Relaxed point defects in CuTlCdMgS4 (I-4)

Each is one defect in a periodic cell, named by the atoms that it adds and removes. Nearby atoms may have rearranged, and its site needn't be the most stable one. Unless it was free, the lattice is the bulk crystal's, which may come from another functional.

One Cd vacancy (Cd7Cu8Mg8S32Tl8), relaxed in r2SCAN+rVV10:
63
Lattice="-11.3639 0 0 0 -11.3639 0 17.0458 17.0458 11.2931" pbc="T T T"
Tl -8.521 -2.838 0.025
Tl -2.843 -2.844 0.025
Tl -8.65 -8.592 0.12
Tl -2.714 -8.454 0.12
Cu -0.059 -5.728 0.05
Cu 0.059 0.046 0.05
S -7.049 -6.957 1.346
S -4.315 1.275 1.346
S -4.333 -4.446 1.383
S 1.334 -4.418 1.372
S -1.334 -1.264 1.372
S -7.03 -1.236 1.383
S -1.201 -7.024 1.491
S 1.201 1.342 1.491
Mg 2.794 -5.753 2.844
Mg -2.77 -5.729 2.802
Cd -5.682 -2.841 2.823
Mg 2.77 0.047 2.802
Mg -2.794 0.071 2.844
Cd -5.682 2.841 2.793
Cd 0 -2.841 2.854
S -1.499 1.64 4.155
S 1.499 4.042 4.155
S -1.566 -4.208 4.301
S 4.077 -4.189 4.264
S -4.077 -1.492 4.264
S 1.566 -1.474 4.301
S 4.105 1.507 4.275
S -4.105 4.175 4.275
Tl -0.069 0.127 5.527
Tl 0.069 5.555 5.527
Tl 5.685 -0.002 5.622
Cu -2.795 2.781 5.596
Cu 2.795 2.9 5.596
Tl 5.679 5.684 5.622
Cu -2.81 8.536 5.659
Cu 2.81 8.51 5.659
S 1.501 1.578 7.009
S 7.189 1.572 7.008
S 4.175 4.11 7.008
S 9.863 4.104 7.009
S 1.456 7.218 6.993
S 7.179 7.265 7
S 4.185 9.781 7
S 9.908 9.828 6.993
Mg 5.682 2.841 8.47
Mg 11.364 2.841 8.462
Cd 2.828 5.702 8.476
Cd 8.543 5.695 8.464
Mg 5.682 8.523 8.478
Mg 11.364 8.523 8.47
Cd 8.536 11.344 8.476
Cd 2.821 11.351 8.464
S 6.951 4.348 9.931
S 12.622 4.338 9.939
S 4.419 7.022 9.931
S 10.059 7.067 9.946
S 6.945 10.024 9.931
S 12.669 9.979 9.946
S 4.413 12.698 9.931
S 10.106 12.708 9.939
Cu 11.351 5.713 11.281
Cu 11.377 11.333 11.281
